Relaxed structures from a DFT study of Sc in place of Ga paired with O in place of N at the 180° domain wall on (10-10) in wurtzite GaN

They can include metastable forms and reference structures, such as a clean host or a free molecule. Learned potentials proposed many of the starting structures, and made any amorphous part.

The defect with the wall at one place (Ga107N107OSc, charge +1), relaxed in r2SCAN+rVV10:
216
Lattice="10.3488 0 0 0 9.5308 0 0.0003 1.5883 24.8542" pbc="T T T"
N 2.843 2.295 0.97
Ga 4.822 2.295 0.988
N 8.017 2.295 0.972
Ga 9.996 2.294 0.99
N 2.843 5.472 0.972
Ga 4.823 5.472 0.989
N 8.015 5.472 0.975
Ga 9.995 5.472 0.996
N 2.843 8.649 0.97
Ga 4.822 8.649 0.988
N 8.017 8.649 0.972
Ga 9.996 8.649 0.99
N 0.276 0.706 1.867
Ga 2.216 0.706 1.852
N 5.45 0.706 1.866
Ga 7.389 0.706 1.854
N 0.276 3.882 1.869
Ga 2.216 3.883 1.853
N 5.45 3.883 1.867
Ga 7.389 3.882 1.855
N 0.276 7.061 1.869
Ga 2.216 7.06 1.853
N 5.45 7.061 1.867
Ga 7.389 7.061 1.855
N 2.854 0.706 3.692
Ga 4.8 0.706 3.707
N 8.028 0.706 3.693
Ga 9.975 0.706 3.708
N 2.854 3.883 3.693
Ga 4.8 3.883 3.708
N 8.028 3.883 3.694
Ga 9.974 3.882 3.709
N 2.854 7.06 3.693
Ga 4.8 7.06 3.708
N 8.028 7.06 3.694
Ga 9.975 7.061 3.709
N 0.267 2.294 4.612
Ga 2.213 2.294 4.6
N 5.441 2.294 4.612
Ga 7.387 2.294 4.601
N 0.267 5.471 4.61
Ga 2.213 5.471 4.599
N 5.441 5.471 4.611
Ga 7.387 5.471 4.6
N 0.267 8.649 4.611
Ga 2.213 8.649 4.599
N 5.441 8.649 4.611
Ga 7.387 8.649 4.601
N 2.864 2.295 6.438
N 8.038 2.295 6.44
N 2.864 5.471 6.437
N 8.038 5.471 6.439
N 2.864 8.649 6.437
N 8.038 8.649 6.439
Ga 4.803 2.295 6.455
Ga 9.978 2.294 6.454
Ga 4.803 5.471 6.454
Ga 9.978 5.471 6.453
Ga 4.803 8.649 6.454
Ga 9.978 8.649 6.453
N 0.257 0.706 7.332
Ga 2.236 0.706 7.319
N 5.431 0.706 7.334
Ga 7.41 0.706 7.321
N 0.257 3.883 7.331
Ga 2.236 3.883 7.319
N 5.431 3.883 7.334
Ga 7.41 3.883 7.32
N 0.258 7.06 7.327
Ga 2.237 7.06 7.317
N 5.431 7.06 7.332
Ga 7.41 7.06 7.319
Ga 0.326 0.706 9.267
N 2.305 0.706 9.265
Ga 5.5 0.706 9.271
N 7.478 0.706 9.268
Ga 0.326 3.883 9.267
N 2.305 3.883 9.265
Ga 5.5 3.883 9.27
N 7.478 3.883 9.268
Ga 0.326 7.06 9.262
N 2.305 7.06 9.263
Ga 5.499 7.06 9.268
N 7.477 7.06 9.265
Ga 2.933 2.295 10.136
Ga 8.108 2.295 10.136
Ga 2.934 5.472 10.135
Ga 8.108 5.473 10.134
Ga 2.934 8.647 10.135
Ga 8.108 8.647 10.134
N 4.874 2.295 10.162
N 10.047 2.295 10.156
N 4.874 5.472 10.16
N 10.047 5.474 10.153
N 4.874 8.648 10.16
N 10.047 8.646 10.153
Ga 0.355 2.295 11.981
N 2.3 2.295 11.988
Ga 5.529 2.295 11.989
N 7.476 2.295 11.994
Ga 0.358 5.479 11.976
N 2.302 5.474 11.987
Ga 5.527 5.474 11.986
N 7.473 5.474 11.988
Ga 0.358 8.641 11.976
N 2.302 8.646 11.987
Ga 5.527 8.646 11.986
N 7.473 8.646 11.988
Ga 2.939 3.885 12.889
N 4.888 3.884 12.905
Ga 8.116 3.89 12.882
N 10.063 3.893 12.885
Ga 2.94 7.06 12.895
N 4.889 7.06 12.908
Ga 8.114 7.06 12.893
N 10.063 7.06 12.905
Ga 2.938 10.235 12.888
N 4.888 10.236 12.905
Ga 8.116 10.23 12.882
N 10.063 10.228 12.885
Ga 0.361 3.898 14.701
N 2.311 3.881 14.739
Ga 5.528 3.899 14.726
N 7.473 3.895 14.743
Ga 0.361 7.06 14.729
N 2.306 7.06 14.741
Ga 5.529 7.06 14.733
N 7.481 7.06 14.741
Ga 0.361 10.222 14.701
N 2.311 10.239 14.739
Ga 5.528 10.221 14.726
N 7.473 10.224 14.743
Ga 8.123 2.294 15.546
Ga 2.974 2.295 15.635
N 10.029 2.295 15.562
Ga 8.13 5.48 15.648
Ga 8.13 8.64 15.648
N 4.937 2.295 15.651
Ga 2.942 5.473 15.653
N 4.891 5.473 15.659
N 10.076 5.47 15.659
Ga 2.941 8.646 15.653
N 4.891 8.646 15.659
N 10.076 8.65 15.659
Sc 0.369 2.295 17.494
N 2.43 2.295 17.494
Ga 5.448 2.294 17.495
O 7.502 2.295 17.495
Ga 0.363 5.494 17.496
N 2.313 5.469 17.496
Ga 5.527 5.486 17.486
N 7.474 5.474 17.481
Ga 0.363 8.626 17.496
Ga 5.527 8.634 17.486
N 7.474 8.646 17.481
N 2.313 8.651 17.496
Ga 2.975 3.899 18.425
N 4.938 3.89 18.42
Ga 2.944 7.06 18.419
N 4.894 7.06 18.416
Ga 8.124 7.06 18.416
N 10.068 7.06 18.418
Ga 2.975 10.221 18.425
N 4.938 10.229 18.42
Ga 8.122 3.973 18.469
N 10.027 3.961 18.465
Ga 8.122 10.148 18.468
N 10.027 10.16 18.465
N 2.309 3.886 20.246
N 2.303 7.06 20.248
N 7.48 7.06 20.243
N 2.309 10.234 20.246
Ga 0.357 3.902 20.29
Ga 5.525 3.885 20.278
N 7.472 3.875 20.258
Ga 0.353 7.06 20.265
Ga 5.527 7.06 20.258
Ga 0.357 10.218 20.29
Ga 5.525 10.236 20.278
N 7.472 10.245 20.258
Ga 2.941 2.295 21.169
N 4.887 2.295 21.17
Ga 8.13 2.295 21.179
N 10.072 2.295 21.17
Ga 2.944 5.476 21.172
N 4.89 5.474 21.169
Ga 8.122 5.48 21.18
N 10.064 5.482 21.19
Ga 2.944 8.644 21.172
N 4.89 8.646 21.17
Ga 8.122 8.641 21.18
N 10.064 8.638 21.19
Ga 0.351 2.295 23.03
N 2.289 2.295 22.996
Ga 5.522 2.295 23.025
N 7.463 2.295 22.996
Ga 0.35 5.476 23.037
N 2.29 5.472 22.998
Ga 5.52 5.473 23.025
N 7.461 5.472 22.998
Ga 0.35 8.644 23.037
N 2.29 8.648 22.998
Ga 5.521 8.647 23.025
N 7.461 8.648 22.998
Ga 2.915 3.883 23.89
N 4.894 3.883 23.893
Ga 8.089 3.883 23.893
N 10.068 3.883 23.896
Ga 2.916 7.06 23.892
N 4.894 7.06 23.895
Ga 8.089 7.06 23.896
N 10.067 7.06 23.906
Ga 2.915 10.237 23.89
N 4.894 10.237 23.893
Ga 8.089 10.237 23.893
N 10.068 10.237 23.896

The defect with the wall at one place (Ga107N107OSc, charge +1), relaxed in r2SCAN+rVV10:
216
Lattice="10.3488 0 0 0 9.5308 0 0.0003 1.5883 24.8542" pbc="T T T"
N 2.865 2.294 0.968
Ga 4.843 2.294 0.973
N 8.038 2.294 0.969
Ga 10.018 2.294 0.965
N 2.864 5.471 0.97
Ga 4.843 5.471 0.974
N 8.039 5.471 0.971
Ga 10.018 5.471 0.971
N 2.864 8.648 0.97
Ga 4.843 8.648 0.974
N 8.039 8.648 0.971
Ga 10.018 8.648 0.97
Ga 2.236 0.707 1.839
Ga 7.409 0.706 1.839
Ga 2.236 3.881 1.839
Ga 7.409 3.882 1.839
Ga 2.236 7.059 1.84
Ga 7.409 7.06 1.84
N 0.296 0.708 1.856
N 5.47 0.706 1.865
N 0.296 3.88 1.856
N 5.47 3.883 1.865
N 0.296 7.06 1.859
N 5.47 7.06 1.867
N 2.87 0.707 3.69
Ga 4.814 0.707 3.692
N 8.044 0.708 3.695
Ga 9.99 0.713 3.679
N 2.87 3.881 3.69
Ga 4.814 3.881 3.692
N 8.044 3.88 3.695
Ga 9.99 3.875 3.68
N 2.869 7.059 3.693
Ga 4.813 7.06 3.693
N 8.045 7.059 3.697
Ga 9.991 7.059 3.684
N 0.281 2.294 4.608
Ga 2.232 2.294 4.598
N 5.456 2.294 4.612
Ga 7.403 2.294 4.599
N 0.281 5.462 4.586
Ga 2.231 5.468 4.591
N 5.458 5.471 4.613
Ga 7.405 5.467 4.588
N 5.458 8.648 4.613
N 0.281 8.657 4.586
Ga 2.231 8.651 4.591
Ga 7.405 8.652 4.589
N 2.863 2.294 6.443
Ga 4.81 2.294 6.436
N 8.041 2.294 6.446
Ga 9.991 2.294 6.434
N 2.864 5.463 6.438
Ga 4.803 5.457 6.432
Ga 10 5.457 6.405
N 2.864 8.656 6.438
Ga 4.803 8.662 6.432
Ga 10 8.661 6.405
N 8.042 5.473 6.457
N 8.042 8.645 6.457
N 0.297 7.059 7.268
Ga 2.239 7.059 7.329
Ga 7.338 7.059 7.259
N 0.273 0.704 7.362
Ga 2.225 0.709 7.356
N 5.452 0.706 7.363
Ga 7.395 0.712 7.352
N 0.273 3.883 7.362
Ga 2.225 3.88 7.356
N 5.451 3.881 7.363
Ga 7.395 3.876 7.352
N 5.429 7.059 7.365
N 2.865 0.712 9.193
Ga 4.804 0.717 9.189
N 8.04 0.693 9.191
Ga 10 0.727 9.2
N 2.865 3.876 9.193
Ga 4.804 3.871 9.189
N 8.04 3.893 9.191
Ga 10 3.861 9.2
N 2.83 7.06 9.197
Ga 4.785 7.059 9.198
O 7.914 7.059 9.198
Sc 9.995 7.059 9.197
N 0.276 2.294 10.123
Ga 2.226 2.294 10.121
N 5.458 2.293 10.115
Ga 7.402 2.293 10.12
Ga 2.241 5.449 10.133
N 5.429 5.472 10.116
N 5.43 8.646 10.116
Ga 2.241 8.671 10.133
N 0.299 5.396 10.166
Ga 7.338 5.388 10.165
N 0.299 8.722 10.166
Ga 7.339 8.729 10.166
N 8.045 2.293 11.946
N 8.045 5.479 11.94
N 8.045 8.639 11.941
N 2.868 2.294 11.951
Ga 4.818 2.294 11.959
Ga 9.998 2.294 11.968
N 2.868 5.47 11.962
Ga 4.808 5.471 11.976
Ga 10.005 5.452 11.991
N 2.869 8.65 11.961
Ga 4.809 8.648 11.976
Ga 10.005 8.668 11.991
N 0.282 3.871 12.894
Ga 2.228 3.878 12.877
N 5.459 3.882 12.868
Ga 7.402 3.876 12.877
N 0.278 7.06 12.874
Ga 2.226 7.06 12.875
N 5.457 7.06 12.87
Ga 7.397 7.059 12.877
N 0.282 10.248 12.894
Ga 2.228 10.242 12.877
N 5.46 10.237 12.868
Ga 7.402 10.243 12.877
N 2.884 3.881 14.703
Ga 4.823 3.882 14.725
N 8.058 3.884 14.697
Ga 9.999 3.879 14.74
N 2.882 7.06 14.701
Ga 4.821 7.06 14.727
N 8.058 7.06 14.695
Ga 9.999 7.06 14.731
N 2.884 10.238 14.703
Ga 4.823 10.237 14.725
N 8.058 10.235 14.697
Ga 9.999 10.241 14.74
N 0.277 2.294 15.61
Ga 2.258 2.294 15.599
N 5.453 2.294 15.594
Ga 7.43 2.294 15.593
N 0.277 5.472 15.6
Ga 2.257 5.471 15.595
N 5.452 5.471 15.593
Ga 7.43 5.472 15.593
N 0.277 8.648 15.6
Ga 2.257 8.649 15.595
N 5.452 8.648 15.593
Ga 7.43 8.647 15.593
N 2.328 2.294 17.533
Ga 5.521 2.294 17.544
N 7.501 2.294 17.526
Ga 0.348 5.472 17.548
N 2.327 5.471 17.53
Ga 5.521 5.471 17.544
N 7.501 5.471 17.526
Ga 0.348 8.648 17.548
N 2.327 8.648 17.529
Ga 5.521 8.648 17.543
N 7.501 8.648 17.526
Ga 0.349 2.294 17.554
Ga 2.954 3.883 18.412
N 4.894 3.883 18.422
Ga 8.128 3.883 18.41
N 10.067 3.884 18.426
Ga 2.953 7.06 18.411
N 4.893 7.06 18.422
Ga 8.128 7.06 18.41
N 10.067 7.06 18.425
Ga 2.954 10.236 18.412
N 4.894 10.236 18.422
Ga 8.128 10.236 18.41
N 10.067 10.235 18.426
N 7.489 3.883 20.25
N 7.488 7.06 20.25
N 7.488 10.236 20.25
Ga 0.368 3.883 20.266
N 2.314 3.883 20.252
Ga 5.542 3.883 20.265
Ga 0.368 7.06 20.265
N 2.314 7.06 20.251
Ga 5.542 7.06 20.264
Ga 0.368 10.236 20.266
N 2.314 10.236 20.252
Ga 5.542 10.236 20.264
Ga 2.955 2.294 21.158
N 4.901 2.294 21.168
Ga 8.129 2.294 21.157
N 10.075 2.294 21.168
Ga 2.955 5.472 21.158
N 4.901 5.471 21.168
Ga 8.129 5.471 21.157
N 10.075 5.472 21.169
Ga 2.955 8.648 21.159
N 4.901 8.648 21.169
Ga 8.129 8.648 21.157
N 10.075 8.648 21.169
Ga 0.364 2.294 23.01
N 2.304 2.294 22.997
Ga 5.539 2.294 23.011
N 7.478 2.294 22.996
Ga 0.364 5.472 23.011
N 2.304 5.471 22.997
Ga 5.539 5.472 23.012
N 7.478 5.472 22.996
Ga 0.364 8.648 23.012
N 2.304 8.648 22.997
Ga 5.539 8.648 23.012
N 7.478 8.648 22.996
Ga 2.933 3.883 23.877
N 4.912 3.883 23.89
Ga 8.105 3.883 23.876
N 10.083 3.883 23.885
Ga 2.932 7.06 23.878
N 4.912 7.06 23.891
Ga 8.106 7.06 23.878
N 10.084 7.059 23.889
Ga 2.932 10.236 23.878
N 4.911 10.236 23.891
Ga 8.106 10.236 23.877
N 10.084 10.237 23.889

The defect with the wall at one place (Ga107N107OSc, charge +1), relaxed in r2SCAN+rVV10:
216
Lattice="10.3488 0 0 0 9.5308 0 0.0003 1.5883 24.8542" pbc="T T T"
N 2.851 2.295 0.966
Ga 4.83 2.295 0.974
N 8.025 2.295 0.968
Ga 10.004 2.295 0.973
N 2.851 5.472 0.966
Ga 4.83 5.472 0.974
N 8.025 5.473 0.968
Ga 10.004 5.473 0.973
N 2.851 8.649 0.967
Ga 4.83 8.649 0.974
N 8.025 8.649 0.968
Ga 10.004 8.649 0.974
Ga 2.223 0.707 1.84
Ga 7.397 0.706 1.841
Ga 2.223 3.884 1.838
Ga 7.396 3.884 1.839
Ga 2.223 7.06 1.84
Ga 7.397 7.061 1.841
N 0.283 0.707 1.859
N 5.457 0.707 1.861
N 0.283 3.884 1.856
N 5.457 3.884 1.859
N 0.283 7.06 1.859
N 5.457 7.061 1.861
N 2.861 0.707 3.688
Ga 4.807 0.707 3.693
N 8.035 0.706 3.691
Ga 9.982 0.707 3.692
N 2.861 3.884 3.686
Ga 4.806 3.884 3.692
N 8.035 3.884 3.688
Ga 9.981 3.884 3.687
N 2.861 7.06 3.688
Ga 4.807 7.06 3.694
N 8.035 7.061 3.691
Ga 9.982 7.06 3.692
N 0.273 2.298 4.598
Ga 2.219 2.296 4.585
N 5.448 2.296 4.605
Ga 7.393 2.296 4.586
N 0.273 5.469 4.599
Ga 2.219 5.471 4.585
N 5.448 5.471 4.605
Ga 7.393 5.471 4.586
N 0.272 8.649 4.603
Ga 2.219 8.649 4.585
N 5.45 8.649 4.606
Ga 7.395 8.649 4.589
N 2.871 2.298 6.431
Ga 4.808 2.299 6.439
N 8.043 2.297 6.435
Ga 9.985 2.301 6.432
N 2.87 5.469 6.431
Ga 4.808 5.468 6.439
N 8.043 5.471 6.435
Ga 9.985 5.466 6.432
N 2.872 8.649 6.43
Ga 4.809 8.649 6.439
N 8.044 8.649 6.443
Ga 9.987 8.649 6.438
N 0.27 0.714 7.306
Ga 2.248 0.708 7.302
N 5.433 0.709 7.327
Ga 7.407 0.712 7.301
N 0.261 3.884 7.327
Ga 2.241 3.884 7.311
N 5.437 3.884 7.33
Ga 7.414 3.884 7.312
N 0.27 7.053 7.306
Ga 2.248 7.059 7.302
N 5.433 7.059 7.327
Ga 7.407 7.055 7.301
Ga 0.331 0.724 9.229
Ga 0.331 7.043 9.229
N 2.313 0.704 9.258
Ga 5.494 0.723 9.257
N 7.466 0.722 9.27
Ga 0.331 3.883 9.261
N 2.306 3.884 9.263
Ga 5.498 3.884 9.263
N 7.48 3.884 9.265
Ga 5.494 7.044 9.257
N 7.467 7.046 9.27
N 2.313 7.063 9.258
Ga 8.115 8.649 10.018
Ga 2.931 2.297 10.139
Ga 8.119 2.304 10.136
Ga 2.93 5.47 10.139
Ga 8.119 5.464 10.136
Ga 2.963 8.649 10.121
N 10.011 8.649 10.052
N 4.872 2.298 10.162
N 10.057 2.293 10.161
N 4.872 5.469 10.161
N 10.057 5.474 10.161
N 4.916 8.649 10.153
Ga 0.361 2.317 11.999
N 2.307 2.292 11.993
Ga 5.525 2.309 11.989
N 7.468 2.297 11.979
Ga 0.361 5.45 12
N 2.307 5.474 11.993
Ga 5.524 5.458 11.989
N 7.468 5.47 11.979
Sc 0.365 8.648 11.988
N 2.421 8.649 11.99
Ga 5.449 8.649 11.997
O 7.494 8.649 11.994
Ga 2.937 3.883 12.915
N 4.888 3.883 12.913
Ga 8.117 3.884 12.912
N 10.062 3.883 12.915
Ga 2.968 7.045 12.921
N 4.932 7.053 12.916
N 4.931 10.244 12.916
Ga 2.967 10.252 12.921
Ga 8.114 6.974 12.962
N 10.022 6.985 12.96
Ga 8.115 10.324 12.962
N 10.023 10.311 12.96
N 2.301 3.883 14.746
N 7.479 3.883 14.741
N 2.307 7.058 14.744
N 2.307 10.24 14.744
Ga 0.353 3.883 14.76
Ga 5.527 3.883 14.754
Ga 0.357 7.042 14.784
Ga 5.524 7.059 14.772
N 7.47 7.068 14.754
Ga 5.525 10.239 14.772
N 7.471 10.229 14.754
Ga 0.357 10.255 14.784
Ga 2.939 2.3 15.676
N 4.889 2.298 15.666
Ga 8.117 2.303 15.683
N 10.062 2.305 15.685
Ga 2.939 5.467 15.676
N 4.889 5.469 15.666
Ga 8.117 5.464 15.683
N 10.062 5.462 15.685
Ga 2.936 8.649 15.674
N 4.886 8.649 15.666
Ga 8.125 8.649 15.683
N 10.07 8.649 15.667
Ga 0.353 2.299 17.522
N 2.301 2.296 17.501
Ga 5.524 2.296 17.511
N 7.473 2.295 17.5
Ga 0.353 5.468 17.522
N 2.301 5.471 17.501
Ga 5.523 5.471 17.511
N 7.473 5.472 17.5
Ga 0.354 8.649 17.516
N 2.301 8.649 17.499
Ga 5.525 8.649 17.512
N 7.475 8.649 17.499
Ga 2.939 3.883 18.425
N 4.887 3.883 18.417
Ga 8.113 3.883 18.427
N 10.06 3.883 18.428
Ga 2.939 7.06 18.423
N 4.887 7.06 18.416
Ga 8.114 7.06 18.425
N 10.061 7.06 18.419
Ga 2.939 10.237 18.422
N 4.887 10.237 18.416
Ga 8.114 10.238 18.425
N 10.061 10.237 18.419
N 2.298 7.061 20.25
N 2.298 10.237 20.249
N 7.472 10.237 20.25
Ga 0.349 3.883 20.266
N 2.298 3.883 20.252
Ga 5.522 3.883 20.26
N 7.471 3.883 20.252
Ga 0.349 7.061 20.261
Ga 5.522 7.06 20.259
N 7.472 7.06 20.25
Ga 0.349 10.237 20.261
Ga 5.523 10.237 20.259
Ga 2.941 2.294 21.163
N 4.886 2.295 21.166
Ga 8.115 2.295 21.164
N 10.06 2.294 21.169
Ga 2.941 5.472 21.163
N 4.886 5.472 21.166
Ga 8.115 5.472 21.164
N 10.06 5.473 21.169
Ga 2.941 8.649 21.162
N 4.886 8.649 21.166
Ga 8.115 8.649 21.163
N 10.06 8.649 21.167
Ga 0.349 2.294 23.014
N 2.289 2.295 22.995
Ga 5.523 2.295 23.012
N 7.463 2.295 22.995
Ga 0.348 5.472 23.014
N 2.288 5.472 22.995
Ga 5.523 5.472 23.012
N 7.463 5.472 22.995
Ga 0.349 8.649 23.012
N 2.289 8.649 22.994
Ga 5.523 8.649 23.012
N 7.463 8.649 22.995
Ga 2.917 3.883 23.879
N 4.896 3.883 23.887
Ga 8.091 3.883 23.88
N 10.07 3.883 23.887
Ga 2.917 7.061 23.879
N 4.896 7.061 23.887
Ga 8.091 7.061 23.88
N 10.069 7.061 23.887
Ga 2.917 10.237 23.88
N 4.896 10.237 23.888
Ga 8.091 10.237 23.88
N 10.07 10.237 23.889

The defect with the wall at one place (Ga107N107OSc, charge +1), relaxed in r2SCAN+rVV10:
216
Lattice="10.3488 0 0 0 9.5308 0 0.0003 1.5883 24.8542" pbc="T T T"
N 2.855 2.294 0.967
Ga 4.834 2.295 0.974
N 8.029 2.295 0.968
Ga 10.008 2.294 0.971
N 2.855 5.472 0.967
Ga 4.834 5.472 0.974
N 8.029 5.472 0.969
Ga 10.008 5.473 0.971
N 2.855 8.648 0.968
Ga 4.834 8.649 0.974
N 8.029 8.649 0.969
Ga 10.008 8.648 0.973
Ga 2.228 0.706 1.841
Ga 7.402 0.706 1.843
Ga 2.229 3.883 1.84
Ga 7.402 3.883 1.841
Ga 2.228 7.06 1.841
Ga 7.402 7.06 1.843
N 0.288 0.706 1.857
N 5.463 0.706 1.861
N 0.289 3.883 1.853
N 5.462 3.883 1.861
N 0.288 7.06 1.857
N 5.463 7.06 1.861
N 2.868 0.706 3.688
Ga 4.812 0.706 3.692
N 8.042 0.706 3.691
Ga 9.987 0.707 3.688
N 2.869 3.883 3.686
Ga 4.813 3.883 3.692
N 8.041 3.883 3.689
Ga 9.987 3.883 3.681
N 2.868 7.06 3.688
Ga 4.812 7.06 3.692
N 8.042 7.06 3.691
Ga 9.987 7.059 3.688
N 0.282 2.298 4.594
Ga 2.231 2.296 4.591
N 5.456 2.294 4.607
Ga 7.404 2.295 4.593
N 0.282 5.468 4.594
Ga 2.231 5.47 4.591
N 5.456 5.472 4.607
Ga 7.404 5.471 4.593
N 0.282 8.649 4.598
Ga 2.231 8.649 4.592
N 5.456 8.649 4.608
Ga 7.406 8.649 4.595
N 2.871 2.297 6.436
Ga 4.818 2.296 6.435
N 8.043 2.296 6.441
Ga 9.993 2.303 6.419
N 2.871 5.469 6.436
Ga 4.818 5.47 6.435
N 8.043 5.47 6.441
Ga 9.993 5.463 6.419
N 2.869 8.649 6.438
Ga 4.816 8.649 6.434
N 8.045 8.649 6.443
Ga 9.997 8.649 6.426
N 0.282 0.718 7.327
Ga 2.227 0.71 7.33
Ga 7.401 0.709 7.331
Ga 2.225 3.883 7.338
Ga 7.399 3.883 7.34
N 0.282 7.048 7.327
Ga 2.227 7.057 7.33
Ga 7.401 7.057 7.331
N 5.457 0.704 7.362
N 0.279 3.883 7.353
N 5.455 3.883 7.358
N 5.457 7.063 7.362
N 2.883 0.71 9.178
Ga 4.816 0.719 9.189
N 8.053 0.707 9.197
Ga 10 0.722 9.153
N 2.873 3.883 9.185
Ga 4.81 3.883 9.189
N 8.052 3.883 9.187
Ga 9.995 3.883 9.189
Ga 4.816 7.047 9.189
Ga 10 7.045 9.153
N 2.883 7.056 9.178
N 8.053 7.059 9.197
N 0.278 8.649 9.977
Ga 2.257 8.649 10.037
Ga 7.404 8.649 10.006
N 0.268 2.292 10.08
Ga 2.248 2.296 10.067
N 5.44 2.297 10.081
Ga 7.417 2.302 10.064
N 0.268 5.474 10.08
Ga 2.248 5.47 10.067
N 5.44 5.469 10.081
Ga 7.417 5.465 10.064
N 5.468 8.649 10.101
Ga 0.33 2.319 12.024
N 2.311 2.296 12.015
Ga 5.493 2.308 12.018
N 7.468 2.296 12.01
Ga 0.33 5.447 12.024
N 2.311 5.471 12.015
Ga 5.493 5.458 12.018
N 7.468 5.47 12.01
Sc 0.332 8.648 12.01
N 2.423 8.649 11.983
Ga 5.368 8.649 12.002
O 7.528 8.649 12.025
Ga 2.929 3.883 12.908
N 4.87 3.883 12.918
Ga 8.111 3.883 12.905
N 10.046 3.883 12.919
Ga 2.946 7.042 12.91
N 4.904 7.055 12.918
N 4.904 10.242 12.918
Ga 2.946 10.255 12.91
Ga 8.109 6.977 12.962
N 10.011 6.974 12.969
Ga 8.11 10.32 12.962
N 10.011 10.322 12.969
N 2.292 3.883 14.745
N 7.471 3.883 14.742
N 2.298 7.059 14.742
N 2.298 10.238 14.742
Ga 0.347 3.883 14.766
Ga 5.523 3.883 14.76
Ga 0.35 7.039 14.79
Ga 5.516 7.061 14.776
N 7.46 7.068 14.757
Ga 5.517 10.236 14.776
N 7.46 10.229 14.756
Ga 0.35 10.258 14.789
Ga 2.929 2.299 15.672
N 4.88 2.297 15.665
Ga 8.107 2.302 15.682
N 10.053 2.306 15.688
Ga 2.929 5.467 15.672
N 4.88 5.47 15.665
Ga 8.107 5.464 15.682
N 10.053 5.46 15.688
Ga 2.926 8.649 15.671
N 4.876 8.649 15.667
Ga 8.114 8.649 15.684
N 10.061 8.648 15.666
Ga 0.347 2.299 17.524
N 2.295 2.295 17.5
Ga 5.517 2.296 17.511
N 7.465 2.295 17.502
Ga 0.347 5.467 17.524
N 2.295 5.471 17.5
Ga 5.517 5.471 17.511
N 7.466 5.472 17.502
Ga 0.346 8.648 17.516
N 2.294 8.649 17.498
Ga 5.518 8.649 17.513
N 7.468 8.649 17.501
Ga 2.933 3.883 18.424
N 4.881 3.883 18.417
Ga 8.106 3.883 18.427
N 10.054 3.883 18.43
Ga 2.933 7.06 18.422
N 4.881 7.06 18.416
Ga 8.107 7.059 18.425
N 10.055 7.06 18.419
Ga 2.933 10.237 18.422
N 4.881 10.237 18.416
Ga 8.107 10.237 18.425
N 10.055 10.236 18.419
N 2.295 7.06 20.25
N 2.295 10.237 20.25
Ga 0.345 3.883 20.267
N 2.295 3.883 20.252
Ga 5.519 3.883 20.26
N 7.468 3.883 20.253
Ga 0.345 7.06 20.261
Ga 5.519 7.06 20.259
N 7.468 7.06 20.251
Ga 0.345 10.236 20.261
Ga 5.519 10.237 20.259
N 7.468 10.237 20.251
Ga 2.938 2.294 21.163
N 4.883 2.294 21.166
Ga 8.113 2.294 21.164
N 10.058 2.293 21.169
Ga 2.938 5.472 21.163
N 4.883 5.472 21.166
Ga 8.113 5.472 21.164
N 10.058 5.473 21.169
Ga 2.938 8.649 21.162
N 4.883 8.649 21.166
Ga 8.113 8.649 21.163
N 10.058 8.649 21.168
Ga 0.349 2.294 23.013
N 2.289 2.294 22.995
Ga 5.523 2.294 23.012
N 7.463 2.294 22.996
Ga 0.349 5.472 23.013
N 2.289 5.472 22.996
Ga 5.523 5.472 23.012
N 7.462 5.472 22.996
Ga 0.349 8.649 23.012
N 2.289 8.649 22.995
Ga 5.523 8.649 23.011
N 7.463 8.649 22.996
Ga 2.918 3.883 23.88
N 4.897 3.883 23.887
Ga 8.091 3.883 23.88
N 10.07 3.883 23.886
Ga 2.918 7.06 23.88
N 4.897 7.06 23.887
Ga 8.092 7.06 23.88
N 10.07 7.061 23.886
Ga 2.918 10.237 23.88
N 4.897 10.237 23.888
Ga 8.092 10.237 23.881
N 10.07 10.236 23.887
